Relaxed structures: F-43m CdS(110) on R-3m Sr2NI(10-14)

3 cells of CdS(110) on 2 of Sr2NI(10-14), with [1-10] along [1-210]; the film is strained by +2.2% and −3.4% in the plane and +0.1% along its normal. The learned potential PET-MAD placed the film on the substrate, for up to three pairs of terminations. DFT then relaxed up to 6 Å on each side of the interface, with the rest of the substrate held and the rest of the film rigid, and the same atoms of each slab alone.

The strained slab of F-43m CdS(110) alone (33 Cd and 33 S atoms), relaxed in r2SCAN+rVV10:
66
Lattice="4.0027 0 0 0 17.9816 0 0 0 34.56" pbc="T T F"
S 2.002 3.44 6.768
S 2.002 9.433 6.768
S 2.002 15.427 6.768
Cd 4.002 4.669 7.455
Cd 4.002 10.663 7.455
Cd 4.002 16.657 7.455
Cd 2.002 2.087 8.868
Cd 2.002 8.081 8.868
Cd 2.002 14.075 8.868
S 0 0.55 9.061
S 0 6.544 9.061
S 0 12.538 9.061
S 2 3.514 11.025
S 2 9.508 11.025
S 2 15.502 11.025
Cd 4.001 5.056 11.12
Cd 4.001 11.05 11.12
Cd 4.001 17.044 11.12
S 4.001 0.564 13.131
Cd 2 2.108 13.132
S 4.001 6.558 13.131
Cd 2 8.101 13.132
S 4.001 12.552 13.131
Cd 2 14.095 13.132
S 1.999 3.561 15.205
Cd 4.001 5.104 15.206
S 1.999 9.555 15.205
Cd 4.001 11.098 15.206
S 1.999 15.548 15.205
Cd 4.001 17.092 15.206
S 4.001 0.564 17.279
Cd 2 2.108 17.28
S 4.001 6.558 17.279
Cd 2 8.101 17.28
S 4.001 12.552 17.279
Cd 2 14.095 17.28
S 1.999 3.561 19.353
Cd 4.001 5.104 19.355
S 1.999 9.555 19.353
Cd 4.001 11.098 19.355
S 1.999 15.548 19.353
Cd 4.001 17.092 19.355
S 4.001 0.564 21.428
Cd 2 2.108 21.429
S 4.001 6.558 21.428
Cd 2 8.101 21.429
S 4.001 12.552 21.428
Cd 2 14.095 21.429
Cd 4.002 5.057 23.439
Cd 4.002 11.051 23.439
Cd 4.002 17.044 23.439
S 2 3.515 23.536
S 2 9.509 23.536
S 2 15.502 23.536
S 0.001 0.55 25.498
S 0.001 6.544 25.498
S 0.001 12.538 25.498
Cd 2.003 2.087 25.692
Cd 2.003 8.081 25.692
Cd 2.003 14.074 25.692
Cd 0 4.669 27.105
Cd 0 10.663 27.105
Cd 0 16.657 27.105
S 2.002 3.44 27.791
S 2.002 9.434 27.791
S 2.002 15.428 27.791
